Relaxed structures from a DFT study of interstitial H at the Si core of the basal 30° Shockley partial in SiC (P63mc)

They can include metastable forms and reference structures, such as a clean host or a free molecule. Learned potentials proposed many of the starting structures, and made any amorphous part.

The defect in the perfect supercell (C448HSi448, charge +1), relaxed in r2SCAN:
897
Lattice="18.6574 -20.1532 -1.5388 18.6574 20.1532 1.5388 0 0 12.3107" pbc="T T T"
H 19.118 -18.931 -0.758
C 17.763 -15.709 0.012
Si 15.979 -15.097 0.006
Si 21.335 -15.097 0.008
C 15.989 -13.218 0.003
C 21.326 -13.218 0.003
Si 14.211 -12.59 0.002
Si 19.549 -12.588 0.004
Si 24.88 -12.593 0
C 14.215 -10.699 0.001
C 19.547 -10.698 0.001
C 24.877 -10.7 0
Si 10.662 -10.077 0
Si 15.992 -10.074 0.001
Si 21.325 -10.073 0.001
Si 26.655 -10.077 -0.001
C 10.662 -8.189 -0.001
C 15.993 -8.188 0
C 21.323 -8.187 0
C 26.654 -8.188 -0.001
Si 7.109 -7.56 -0.001
Si 12.439 -7.557 0
Si 17.769 -7.556 0
Si 23.101 -7.556 0
Si 28.43 -7.559 -0.001
C 7.108 -5.664 -0.002
C 12.439 -5.663 -0.001
C 17.769 -5.662 0
C 23.1 -5.662 -0.001
C 28.43 -5.664 -0.001
Si 5.333 -5.043 -0.002
Si 10.662 -5.04 -0.001
Si 15.992 -5.038 0
Si 21.323 -5.038 0
Si 26.653 -5.039 -0.001
Si 31.981 -5.044 -0.002
C 5.332 -3.152 -0.003
C 10.662 -3.151 -0.001
C 15.992 -3.151 -0.001
C 21.323 -3.15 -0.001
C 26.653 -3.151 -0.001
C 31.983 -3.153 -0.002
Si 3.559 -2.526 -0.005
Si 8.887 -2.52 -0.002
Si 14.216 -2.519 -0.001
Si 19.546 -2.519 -0.001
Si 24.876 -2.519 -0.001
Si 30.203 -2.522 -0.001
C 3.556 -0.627 -0.006
C 8.885 -0.625 -0.002
C 14.215 -0.625 -0.001
C 19.546 -0.625 -0.001
C 24.877 -0.625 -0.001
C 30.207 -0.626 0
C 35.51 -0.644 -0.007
Si 15.993 -0.001 -0.001
Si 21.323 -0.001 -0.001
Si 26.652 -0.001 -0.001
Si 31.979 -0.003 -0.001
Si 17.721 -17.568 0.054
C 18.653 -18.26 1.536
Si 20.437 -17.622 1.541
C 15.102 -15.737 1.543
C 20.435 -15.732 1.538
C 13.327 -13.226 1.541
C 18.659 -13.218 1.544
C 23.99 -13.225 1.539
Si 16.88 -12.589 1.543
Si 22.216 -12.588 1.542
C 11.55 -10.701 1.539
C 16.881 -10.698 1.541
C 22.212 -10.697 1.54
Si 13.326 -10.075 1.54
Si 18.658 -10.073 1.541
Si 23.99 -10.074 1.539
C 7.997 -8.189 1.538
C 13.327 -8.188 1.539
C 18.658 -8.187 1.54
C 23.989 -8.187 1.539
C 29.319 -8.19 1.538
Si 9.774 -7.558 1.538
Si 15.104 -7.556 1.539
Si 20.435 -7.555 1.539
Si 25.766 -7.557 1.538
C 9.773 -5.663 1.538
C 15.104 -5.663 1.539
C 20.435 -5.662 1.539
C 25.765 -5.663 1.538
C 31.095 -5.665 1.537
Si 7.998 -5.041 1.537
Si 13.327 -5.039 1.538
Si 18.658 -5.038 1.539
Si 23.988 -5.038 1.538
Si 29.317 -5.041 1.538
C 7.996 -3.151 1.537
C 13.327 -3.151 1.538
C 18.658 -3.15 1.538
C 23.988 -3.15 1.538
C 29.318 -3.151 1.538
Si 6.222 -2.521 1.536
Si 11.551 -2.52 1.538
Si 16.881 -2.519 1.538
Si 22.211 -2.519 1.538
Si 27.54 -2.52 1.538
Si 32.866 -2.524 1.538
C 0.883 -0.635 1.526
C 6.219 -0.625 1.536
C 11.55 -0.625 1.537
C 16.881 -0.625 1.538
C 22.212 -0.625 1.538
C 27.542 -0.625 1.538
C 32.873 -0.625 1.537
Si 2.68 -0.004 1.53
Si 8 -0.001 1.537
Si 13.328 -0.001 1.538
Si 18.658 -0.001 1.538
Si 23.988 -0.001 1.538
Si 29.316 -0.002 1.538
Si 34.641 -0.001 1.548
C 2.665 1.894 1.531
C 7.997 1.888 1.538
C 13.327 1.887 1.538
C 18.658 1.887 1.538
C 23.989 1.888 1.538
C 29.319 1.887 1.539
C 34.644 1.891 1.542
Si 4.454 2.523 1.54
Si 9.776 2.519 1.538
Si 15.105 2.518 1.538
Si 20.435 2.518 1.538
Si 25.764 2.519 1.539
Si 31.091 2.52 1.541
C 4.445 4.416 1.539
C 9.774 4.413 1.538
C 15.104 4.413 1.538
C 20.435 4.413 1.538
C 25.766 4.413 1.539
C 31.096 4.413 1.541
Si 8 5.039 1.538
Si 13.328 5.036 1.538
Si 18.658 5.036 1.538
Si 23.988 5.037 1.538
Si 29.317 5.038 1.54
C 7.997 6.927 1.538
C 13.327 6.925 1.538
C 18.658 6.925 1.538
C 23.989 6.925 1.538
C 29.319 6.926 1.539
Si 11.551 7.556 1.538
Si 16.881 7.555 1.538
Si 22.212 7.555 1.538
Si 27.541 7.557 1.539
C 11.55 9.451 1.538
C 16.881 9.45 1.537
C 22.212 9.451 1.537
C 27.543 9.451 1.538
Si 13.327 10.073 1.538
Si 18.658 10.071 1.537
Si 23.989 10.073 1.538
C 13.326 11.963 1.537
C 18.658 11.962 1.536
C 23.989 11.963 1.537
Si 15.103 12.59 1.537
Si 20.435 12.589 1.536
C 15.102 14.486 1.536
C 20.435 14.488 1.536
Si 18.657 15.101 1.534
C 18.655 17.002 1.532
Si 16.861 17.599 1.535
Si 18.661 -15.098 1.553
Si 17.766 -17.631 3.088
C 17.77 -15.738 3.083
Si 15.991 -15.111 3.083
Si 21.327 -15.109 3.08
C 15.993 -13.226 3.08
C 21.324 -13.224 3.079
Si 14.214 -12.594 3.08
Si 19.549 -12.589 3.083
Si 24.88 -12.593 3.078
C 14.216 -10.701 3.078
C 19.547 -10.698 3.08
C 24.877 -10.7 3.078
Si 10.662 -10.077 3.078
Si 15.992 -10.075 3.08
Si 21.324 -10.073 3.079
Si 26.655 -10.077 3.077
C 10.662 -8.189 3.077
C 15.993 -8.188 3.079
C 21.323 -8.187 3.078
C 26.654 -8.189 3.077
Si 7.109 -7.559 3.076
Si 12.439 -7.557 3.078
Si 17.769 -7.556 3.078
Si 23.1 -7.556 3.078
Si 28.43 -7.559 3.077
C 7.108 -5.663 3.076
C 12.439 -5.663 3.077
C 17.769 -5.662 3.078
C 23.1 -5.662 3.077
C 28.43 -5.664 3.077
Si 5.333 -5.042 3.076
Si 10.662 -5.04 3.077
Si 15.992 -5.039 3.078
Si 21.323 -5.038 3.077
Si 26.653 -5.039 3.077
Si 31.982 -5.043 3.076
C 5.331 -3.151 3.075
C 10.662 -3.151 3.076
C 15.992 -3.151 3.077
C 21.323 -3.15 3.077
C 26.653 -3.151 3.077
C 31.983 -3.152 3.076
Si 3.557 -2.523 3.076
Si 8.886 -2.52 3.076
Si 14.216 -2.52 3.077
Si 19.546 -2.519 3.077
Si 24.876 -2.519 3.077
Si 30.204 -2.521 3.077
C 3.55 -0.624 3.071
C 8.885 -0.625 3.076
C 14.216 -0.625 3.077
C 19.546 -0.625 3.077
C 24.877 -0.625 3.077
C 30.207 -0.626 3.077
C 35.534 -0.628 3.076
Si 5.335 -0.001 3.075
Si 10.663 -0.001 3.076
Si 15.993 -0.001 3.077
Si 21.323 -0.001 3.077
Si 26.652 -0.001 3.077
Si 31.979 -0.002 3.079
Si 37.302 -0.005 3.083
C 5.332 1.888 3.077
C 10.662 1.887 3.076
C 15.993 1.887 3.077
C 21.323 1.888 3.077
C 26.654 1.887 3.078
C 31.981 1.887 3.079
Si 7.112 2.52 3.077
Si 12.44 2.518 3.076
Si 17.77 2.518 3.077
Si 23.1 2.518 3.077
Si 28.428 2.519 3.078
Si 33.749 2.523 3.087
C 7.109 4.414 3.077
C 12.439 4.413 3.077
C 17.77 4.413 3.077
C 23.101 4.413 3.077
C 28.431 4.413 3.079
Si 5.336 5.041 3.079
Si 10.664 5.037 3.077
Si 15.993 5.036 3.077
Si 21.323 5.036 3.077
Si 26.653 5.037 3.078
Si 31.979 5.041 3.081
C 10.662 6.926 3.077
C 15.993 6.925 3.076
C 21.324 6.925 3.076
C 26.654 6.926 3.078
Si 8.887 7.558 3.077
Si 14.216 7.555 3.076
Si 19.547 7.555 3.076
Si 24.877 7.556 3.077
Si 30.206 7.559 3.079
C 8.885 9.452 3.077
C 14.216 9.45 3.076
C 19.547 9.45 3.076
C 24.878 9.451 3.077
Si 10.662 10.075 3.077
Si 15.992 10.072 3.076
Si 21.324 10.072 3.076
Si 26.654 10.075 3.077
C 15.992 11.962 3.076
C 21.324 11.963 3.076
Si 12.438 12.593 3.076
Si 17.769 12.589 3.075
Si 23.101 12.592 3.076
C 17.768 14.488 3.075
C 23.101 14.488 3.075
Si 15.989 15.103 3.077
Si 21.326 15.105 3.075
C 15.988 16.995 3.078
C 21.325 16.999 3.074
Si 19.55 17.606 3.081
C 18.659 -18.267 4.62
Si 20.437 -17.631 4.615
C 15.105 -15.74 4.621
C 20.436 -15.739 4.617
Si 18.66 -15.112 4.622
C 13.328 -13.228 4.618
C 18.658 -13.227 4.62
C 23.989 -13.226 4.617
Si 16.881 -12.593 4.62
Si 22.214 -12.592 4.618
C 11.551 -10.702 4.617
C 16.881 -10.701 4.618
C 22.212 -10.7 4.617
Si 13.327 -10.077 4.617
Si 18.658 -10.075 4.619
Si 23.99 -10.075 4.617
C 7.997 -8.189 4.615
C 13.327 -8.189 4.617
C 18.658 -8.188 4.618
C 23.988 -8.188 4.616
C 29.319 -8.189 4.615
Si 9.774 -7.558 4.616
Si 15.104 -7.557 4.617
Si 20.435 -7.555 4.617
Si 25.765 -7.557 4.616
C 9.773 -5.663 4.616
C 15.104 -5.663 4.617
C 20.434 -5.662 4.616
C 25.765 -5.663 4.616
C 31.095 -5.664 4.615
Si 7.997 -5.041 4.615
Si 13.327 -5.039 4.616
Si 18.658 -5.038 4.616
Si 23.988 -5.038 4.616
Si 29.317 -5.041 4.615
C 7.996 -3.151 4.614
C 13.327 -3.151 4.616
C 18.658 -3.15 4.616
C 23.988 -3.15 4.616
C 29.318 -3.151 4.615
Si 6.222 -2.521 4.614
Si 11.551 -2.52 4.615
Si 16.881 -2.519 4.616
Si 22.211 -2.519 4.616
Si 27.54 -2.52 4.616
Si 32.869 -2.523 4.615
C 0.887 -0.625 4.608
C 6.218 -0.625 4.613
C 11.55 -0.625 4.615
C 16.881 -0.625 4.616
C 22.212 -0.625 4.616
C 27.542 -0.625 4.616
C 32.871 -0.626 4.615
Si 2.666 0 4.612
Si 7.998 -0.001 4.614
Si 13.328 -0.001 4.615
Si 18.658 -0.001 4.616
Si 23.988 -0.001 4.616
Si 29.316 -0.002 4.616
Si 34.643 -0.002 4.619
C 2.664 1.889 4.612
C 7.996 1.887 4.615
C 13.327 1.887 4.615
C 18.658 1.887 4.616
C 23.989 1.888 4.616
C 29.319 1.887 4.617
C 34.649 1.887 4.619
Si 4.446 2.522 4.615
Si 9.776 2.519 4.615
Si 15.105 2.518 4.615
Si 20.435 2.518 4.616
Si 25.764 2.519 4.617
Si 31.091 2.52 4.62
C 4.443 4.415 4.616
C 9.774 4.413 4.615
C 15.104 4.413 4.615
C 20.435 4.413 4.616
C 25.766 4.413 4.617
C 31.096 4.413 4.619
Si 8 5.039 4.616
Si 13.328 5.036 4.615
Si 18.658 5.036 4.615
Si 23.988 5.037 4.616
Si 29.317 5.038 4.618
C 7.997 6.926 4.616
C 13.327 6.925 4.615
C 18.658 6.925 4.615
C 23.989 6.925 4.616
C 29.319 6.926 4.617
Si 11.551 7.556 4.615
Si 16.881 7.555 4.615
Si 22.212 7.555 4.615
Si 27.541 7.557 4.617
C 11.55 9.451 4.615
C 16.881 9.45 4.615
C 22.212 9.451 4.615
C 27.543 9.451 4.616
Si 13.327 10.073 4.615
Si 18.658 10.072 4.615
Si 23.989 10.074 4.615
C 13.327 11.963 4.615
C 18.658 11.963 4.614
C 23.989 11.963 4.615
Si 15.103 12.59 4.615
Si 20.435 12.591 4.615
C 15.102 14.487 4.615
C 20.434 14.488 4.614
Si 18.657 15.104 4.615
C 18.655 16.999 4.614
Si 16.877 17.626 4.615
C 3.553 -0.625 6.15
Si 17.767 -17.634 6.156
C 17.772 -15.743 6.163
Si 15.993 -15.115 6.159
Si 21.328 -15.111 6.154
C 15.994 -13.229 6.158
C 21.324 -13.226 6.157
Si 14.215 -12.595 6.157
Si 19.547 -12.595 6.159
Si 24.88 -12.593 6.155
C 14.216 -10.702 6.156
C 19.546 -10.702 6.158
C 24.878 -10.7 6.155
Si 10.662 -10.078 6.155
Si 15.992 -10.076 6.157
Si 21.324 -10.074 6.156
Si 26.655 -10.077 6.155
C 10.662 -8.189 6.155
C 15.993 -8.189 6.156
C 21.323 -8.188 6.155
C 26.654 -8.189 6.155
Si 7.109 -7.559 6.154
Si 12.439 -7.558 6.155
Si 17.769 -7.556 6.156
Si 23.1 -7.556 6.155
Si 28.43 -7.559 6.154
C 7.108 -5.664 6.154
C 12.439 -5.663 6.155
C 17.769 -5.663 6.155
C 23.1 -5.662 6.155
C 28.43 -5.664 6.154
Si 5.333 -5.042 6.153
Si 10.662 -5.04 6.154
Si 15.992 -5.039 6.155
Si 21.323 -5.038 6.155
Si 26.653 -5.039 6.154
Si 31.982 -5.043 6.153
C 5.331 -3.151 6.152
C 10.662 -3.151 6.154
C 15.992 -3.151 6.155
C 21.323 -3.15 6.155
C 26.653 -3.151 6.154
C 31.983 -3.153 6.153
Si 3.557 -2.522 6.151
Si 8.886 -2.52 6.153
Si 14.216 -2.519 6.154
Si 19.546 -2.519 6.155
Si 24.876 -2.519 6.155
Si 30.205 -2.521 6.154
C 8.884 -0.625 6.153
C 14.216 -0.625 6.154
C 19.546 -0.625 6.155
C 24.877 -0.625 6.155
C 30.207 -0.626 6.155
C 35.538 -0.627 6.152
Si 5.333 -0.001 6.152
Si 10.663 -0.001 6.154
Si 15.993 -0.001 6.154
Si 21.323 -0.001 6.155
Si 26.652 -0.001 6.155
Si 31.98 -0.003 6.155
C 5.331 1.888 6.153
C 10.662 1.887 6.154
C 15.993 1.887 6.154
C 21.323 1.888 6.155
C 26.654 1.887 6.155
C 31.985 1.887 6.157
Si 7.111 2.52 6.153
Si 12.44 2.518 6.154
Si 17.77 2.518 6.154
Si 23.1 2.518 6.155
Si 28.429 2.519 6.156
Si 33.758 2.52 6.159
C 7.109 4.414 6.154
C 12.439 4.413 6.154
C 17.77 4.413 6.154
C 23.1 4.413 6.155
C 28.431 4.413 6.157
Si 5.335 5.04 6.155
Si 10.664 5.037 6.154
Si 15.993 5.036 6.154
Si 21.323 5.036 6.154
Si 26.653 5.037 6.156
Si 31.983 5.039 6.158
C 10.662 6.926 6.154
C 15.993 6.925 6.154
C 21.324 6.925 6.154
C 26.654 6.926 6.155
Si 8.887 7.558 6.155
Si 14.216 7.555 6.154
Si 19.547 7.555 6.154
Si 24.877 7.556 6.155
Si 30.207 7.558 6.156
C 8.885 9.452 6.155
C 14.216 9.45 6.154
C 19.547 9.45 6.154
C 24.878 9.451 6.154
Si 10.662 10.075 6.154
Si 15.992 10.072 6.154
Si 21.324 10.073 6.154
Si 26.654 10.075 6.155
C 15.992 11.962 6.153
C 21.324 11.963 6.153
Si 12.438 12.593 6.154
Si 17.769 12.59 6.153
Si 23.101 12.593 6.154
C 17.768 14.487 6.152
C 23.1 14.489 6.153
Si 15.99 15.108 6.153
Si 21.324 15.11 6.153
C 15.991 17 6.152
C 21.323 17.002 6.151
Si 19.547 17.629 6.152
C 18.665 -18.277 7.703
Si 20.443 -17.63 7.688
C 15.108 -15.744 7.7
C 20.439 -15.739 7.696
Si 18.664 -15.119 7.699
C 13.329 -13.229 7.696
C 18.658 -13.233 7.7
C 23.99 -13.225 7.693
Si 16.881 -12.596 7.697
Si 22.216 -12.589 7.692
C 11.551 -10.702 7.694
C 16.882 -10.703 7.696
C 22.213 -10.698 7.694
Si 13.327 -10.078 7.695
Si 18.658 -10.075 7.695
Si 23.99 -10.074 7.694
C 7.997 -8.189 7.693
C 13.328 -8.19 7.695
C 18.658 -8.188 7.695
C 23.989 -8.188 7.694
C 29.319 -8.19 7.693
Si 9.774 -7.558 7.693
Si 15.104 -7.557 7.694
Si 20.435 -7.556 7.694
Si 25.766 -7.557 7.693
C 9.773 -5.664 7.693
C 15.104 -5.663 7.694
C 20.434 -5.662 7.694
C 25.765 -5.663 7.693
C 31.095 -5.665 7.692
Si 7.998 -5.041 7.692
Si 13.327 -5.039 7.694
Si 18.658 -5.038 7.694
Si 23.988 -5.038 7.694
Si 29.317 -5.041 7.693
C 7.997 -3.151 7.692
C 13.327 -3.151 7.693
C 18.658 -3.15 7.694
C 23.988 -3.15 7.693
C 29.318 -3.152 7.693
Si 6.222 -2.521 7.691
Si 11.551 -2.52 7.693
Si 16.881 -2.519 7.694
Si 22.211 -2.519 7.694
Si 27.54 -2.52 7.693
Si 32.869 -2.524 7.691
C 0.89 -0.629 7.684
C 6.219 -0.625 7.691
C 11.55 -0.625 7.692
C 16.881 -0.625 7.693
C 22.212 -0.625 7.694
C 27.542 -0.625 7.694
C 32.872 -0.627 7.693
Si 2.668 -0.002 7.688
Si 7.999 -0.001 7.692
Si 13.328 -0.001 7.693
Si 18.658 -0.001 7.693
Si 23.988 -0.001 7.694
Si 29.316 -0.002 7.693
Si 34.644 -0.005 7.689
C 2.667 1.887 7.691
C 7.997 1.887 7.692
C 13.327 1.887 7.693
C 18.658 1.887 7.693
C 23.989 1.888 7.694
C 29.32 1.887 7.695
C 34.652 1.884 7.698
Si 4.447 2.521 7.691
Si 9.776 2.519 7.692
Si 15.105 2.518 7.693
Si 20.435 2.518 7.693
Si 25.764 2.519 7.694
Si 31.094 2.519 7.696
C 4.444 4.414 7.693
C 9.774 4.413 7.693
C 15.104 4.413 7.693
C 20.435 4.413 7.693
C 25.766 4.413 7.694
C 31.098 4.412 7.697
Si 8 5.039 7.693
Si 13.328 5.036 7.693
Si 18.658 5.036 7.693
Si 23.988 5.037 7.694
Si 29.318 5.038 7.696
C 7.997 6.926 7.693
C 13.327 6.925 7.693
C 18.658 6.925 7.693
C 23.989 6.925 7.693
C 29.32 6.925 7.695
Si 11.551 7.556 7.693
Si 16.881 7.555 7.693
Si 22.212 7.555 7.693
Si 27.542 7.557 7.694
C 11.55 9.451 7.693
C 16.881 9.45 7.692
C 22.212 9.451 7.692
C 27.543 9.451 7.694
Si 13.327 10.073 7.693
Si 18.658 10.072 7.692
Si 23.989 10.074 7.693
C 13.327 11.963 7.692
C 18.658 11.962 7.692
C 23.989 11.964 7.692
Si 15.103 12.591 7.692
Si 20.435 12.591 7.692
C 15.103 14.488 7.691
C 20.434 14.489 7.691
Si 18.658 15.108 7.69
C 18.657 17 7.689
Si 16.879 17.629 7.69
Si 18.655 20.15 7.688
Si 17.758 -17.655 9.213
Si 15.992 -15.12 9.24
Si 21.335 -15.096 9.224
C 15.997 -13.233 9.237
C 21.327 -13.218 9.231
Si 14.216 -12.597 9.235
Si 19.548 -12.59 9.234
Si 24.88 -12.593 9.232
C 14.217 -10.703 9.234
C 19.547 -10.7 9.234
C 24.877 -10.7 9.233
Si 10.662 -10.078 9.233
Si 15.993 -10.076 9.234
Si 21.325 -10.073 9.233
Si 26.655 -10.077 9.232
C 10.662 -8.189 9.232
C 15.993 -8.189 9.233
C 21.323 -8.187 9.233
C 26.654 -8.189 9.232
Si 7.109 -7.559 9.232
Si 12.439 -7.558 9.233
Si 17.769 -7.556 9.233
Si 23.1 -7.556 9.233
Si 28.43 -7.559 9.232
C 7.108 -5.664 9.231
C 12.439 -5.663 9.232
C 17.769 -5.663 9.233
C 23.1 -5.662 9.232
C 28.43 -5.664 9.232
Si 5.333 -5.042 9.23
Si 10.662 -5.04 9.232
Si 15.992 -5.039 9.233
Si 21.323 -5.038 9.232
Si 26.653 -5.039 9.232
Si 31.981 -5.044 9.23
C 5.332 -3.151 9.23
C 10.662 -3.151 9.232
C 15.992 -3.151 9.232
C 21.323 -3.15 9.232
C 26.653 -3.151 9.232
C 31.982 -3.154 9.23
Si 3.558 -2.523 9.227
Si 8.886 -2.52 9.231
Si 14.216 -2.519 9.232
Si 19.546 -2.519 9.232
Si 24.876 -2.519 9.232
Si 30.204 -2.522 9.231
C 3.553 -0.624 9.23
C 8.885 -0.625 9.231
C 14.215 -0.625 9.232
C 19.546 -0.625 9.232
C 24.877 -0.625 9.232
C 30.206 -0.626 9.232
C 35.537 -0.632 9.229
Si 5.336 -0.001 9.229
Si 10.664 -0.001 9.231
Si 15.993 -0.001 9.232
Si 21.323 -0.001 9.232
Si 26.652 -0.001 9.232
Si 31.978 -0.004 9.229
C 5.334 1.888 9.229
C 10.662 1.887 9.231
C 15.993 1.887 9.232
C 21.323 1.888 9.232
C 26.654 1.887 9.233
C 31.987 1.885 9.236
Si 7.114 2.52 9.23
Si 12.44 2.518 9.232
Si 17.77 2.518 9.232
Si 23.1 2.518 9.232
Si 28.429 2.519 9.233
Si 33.76 2.518 9.233
C 7.11 4.414 9.232
C 12.439 4.413 9.232
C 17.77 4.413 9.232
C 23.1 4.413 9.232
C 28.431 4.413 9.234
Si 5.337 5.042 9.23
Si 10.664 5.037 9.232
Si 15.993 5.036 9.232
Si 21.323 5.036 9.232
Si 26.653 5.037 9.233
Si 31.984 5.038 9.236
C 10.662 6.926 9.232
C 15.993 6.925 9.232
C 21.324 6.925 9.232
C 26.654 6.925 9.233
Si 8.887 7.558 9.232
Si 14.216 7.555 9.232
Si 19.547 7.555 9.232
Si 24.877 7.556 9.232
Si 30.207 7.557 9.234
C 8.885 9.452 9.232
C 14.216 9.45 9.232
C 19.547 9.45 9.231
C 24.878 9.451 9.232
Si 10.662 10.075 9.232
Si 15.992 10.072 9.231
Si 21.324 10.072 9.231
Si 26.654 10.075 9.232
C 15.992 11.962 9.23
C 21.324 11.963 9.23
Si 12.438 12.593 9.231
Si 17.769 12.589 9.23
Si 23.101 12.592 9.231
C 17.768 14.486 9.228
C 23.1 14.489 9.231
Si 15.99 15.107 9.229
Si 21.325 15.109 9.229
C 15.991 16.999 9.229
C 21.324 17.001 9.229
Si 19.548 17.626 9.224
C 17.78 -15.766 9.251
C 0.898 -0.643 10.742
Si 18.653 20.141 10.749
C 18.687 -18.21 10.822
Si 20.506 -17.567 10.756
C 15.104 -15.74 10.777
C 20.448 -15.708 10.771
Si 18.662 -15.103 10.779
C 13.328 -13.227 10.774
C 18.659 -13.224 10.775
C 23.99 -13.225 10.772
Si 16.88 -12.591 10.774
Si 22.216 -12.588 10.773
C 11.551 -10.701 10.772
C 16.881 -10.7 10.773
C 22.213 -10.698 10.772
Si 13.327 -10.076 10.772
Si 18.658 -10.073 10.773
Si 23.99 -10.074 10.772
C 7.997 -8.189 10.771
C 13.327 -8.189 10.771
C 18.658 -8.187 10.772
C 23.989 -8.187 10.771
C 29.319 -8.19 10.771
Si 9.774 -7.558 10.771
Si 15.104 -7.556 10.772
Si 20.435 -7.555 10.772
Si 25.766 -7.557 10.771
C 9.773 -5.663 10.771
C 15.104 -5.663 10.771
C 20.435 -5.662 10.771
C 25.765 -5.663 10.771
C 31.095 -5.665 10.77
Si 7.998 -5.041 10.77
Si 13.327 -5.039 10.771
Si 18.658 -5.038 10.772
Si 23.988 -5.038 10.771
Si 29.317 -5.041 10.77
C 7.997 -3.151 10.77
C 13.327 -3.151 10.771
C 18.658 -3.15 10.771
C 23.988 -3.15 10.771
C 29.318 -3.151 10.77
Si 6.222 -2.521 10.769
Si 11.551 -2.52 10.771
Si 16.881 -2.519 10.771
Si 22.211 -2.519 10.771
Si 27.54 -2.52 10.771
Si 32.865 -2.527 10.768
C 6.22 -0.625 10.768
C 11.55 -0.625 10.77
C 16.881 -0.625 10.771
C 22.212 -0.625 10.771
C 27.542 -0.625 10.771
C 32.867 -0.63 10.769
Si 2.679 0 10.768
Si 8 -0.001 10.769
Si 13.328 -0.001 10.771
Si 18.658 -0.001 10.771
Si 23.988 -0.001 10.771
Si 29.316 -0.002 10.771
Si 34.632 -0.012 10.756
C 2.671 1.892 10.767
C 7.997 1.888 10.77
C 13.327 1.887 10.771
C 18.658 1.887 10.771
C 23.989 1.888 10.771
C 29.319 1.887 10.772
C 34.655 1.876 10.783
Si 4.458 2.524 10.766
Si 9.776 2.519 10.77
Si 15.105 2.518 10.771
Si 20.435 2.518 10.771
Si 25.764 2.519 10.772
Si 31.092 2.519 10.773
C 4.446 4.417 10.77
C 9.774 4.413 10.771
C 15.104 4.413 10.771
C 20.435 4.413 10.771
C 25.766 4.413 10.772
C 31.097 4.413 10.774
Si 8 5.039 10.771
Si 13.328 5.036 10.771
Si 18.658 5.036 10.771
Si 23.988 5.037 10.771
Si 29.317 5.038 10.773
C 7.997 6.926 10.771
C 13.327 6.925 10.771
C 18.658 6.925 10.771
C 23.989 6.925 10.771
C 29.32 6.925 10.772
Si 11.551 7.556 10.771
Si 16.881 7.554 10.771
Si 22.212 7.555 10.771
Si 27.542 7.557 10.772
C 11.55 9.451 10.771
C 16.881 9.45 10.77
C 22.212 9.451 10.77
C 27.543 9.451 10.771
Si 13.327 10.073 10.77
Si 18.658 10.071 10.77
Si 23.989 10.073 10.77
C 13.326 11.962 10.77
C 18.658 11.962 10.769
C 23.989 11.963 10.77
Si 15.103 12.59 10.769
Si 20.435 12.59 10.769
C 15.102 14.486 10.768
C 20.435 14.487 10.768
Si 18.657 15.102 10.765
C 18.656 16.994 10.762
Si 16.877 17.623 10.765
Si 5.339 -0.001 12.307
Si 10.664 -0.001 12.309
C 5.333 1.889 12.309
C 10.662 1.887 12.309
C 15.993 1.887 12.31
C 21.323 1.888 12.31
C 26.654 1.887 12.31
C 31.984 1.886 12.311
Si 7.114 2.52 12.309
Si 12.44 2.518 12.309
Si 17.77 2.518 12.31
Si 23.1 2.518 12.31
Si 28.428 2.519 12.311
Si 33.752 2.523 12.315
C 7.109 4.414 12.31
C 12.439 4.413 12.31
C 17.77 4.413 12.31
C 23.1 4.413 12.31
C 28.431 4.413 12.311
Si 5.337 5.042 12.31
Si 10.664 5.037 12.31
Si 15.993 5.036 12.31
Si 21.323 5.036 12.31
Si 26.653 5.037 12.311
Si 31.98 5.04 12.313
C 10.662 6.926 12.31
C 15.993 6.925 12.309
C 21.324 6.925 12.309
C 26.654 6.926 12.31
Si 8.887 7.558 12.31
Si 14.216 7.555 12.309
Si 19.547 7.555 12.309
Si 24.877 7.556 12.31
Si 30.206 7.558 12.311
C 8.885 9.452 12.31
C 14.215 9.45 12.309
C 19.547 9.45 12.309
C 24.878 9.451 12.309
Si 10.662 10.075 12.31
Si 15.992 10.072 12.309
Si 21.324 10.072 12.309
Si 26.654 10.075 12.31
C 15.992 11.962 12.308
C 21.324 11.963 12.308
Si 12.438 12.593 12.309
Si 17.769 12.588 12.308
Si 23.102 12.591 12.309
C 17.768 14.486 12.306
C 23.102 14.488 12.308
Si 15.988 15.102 12.306
Si 21.327 15.103 12.306
C 15.987 16.994 12.303
C 21.328 16.996 12.305
Si 19.554 17.599 12.291
Si 18.627 19.939 13.796
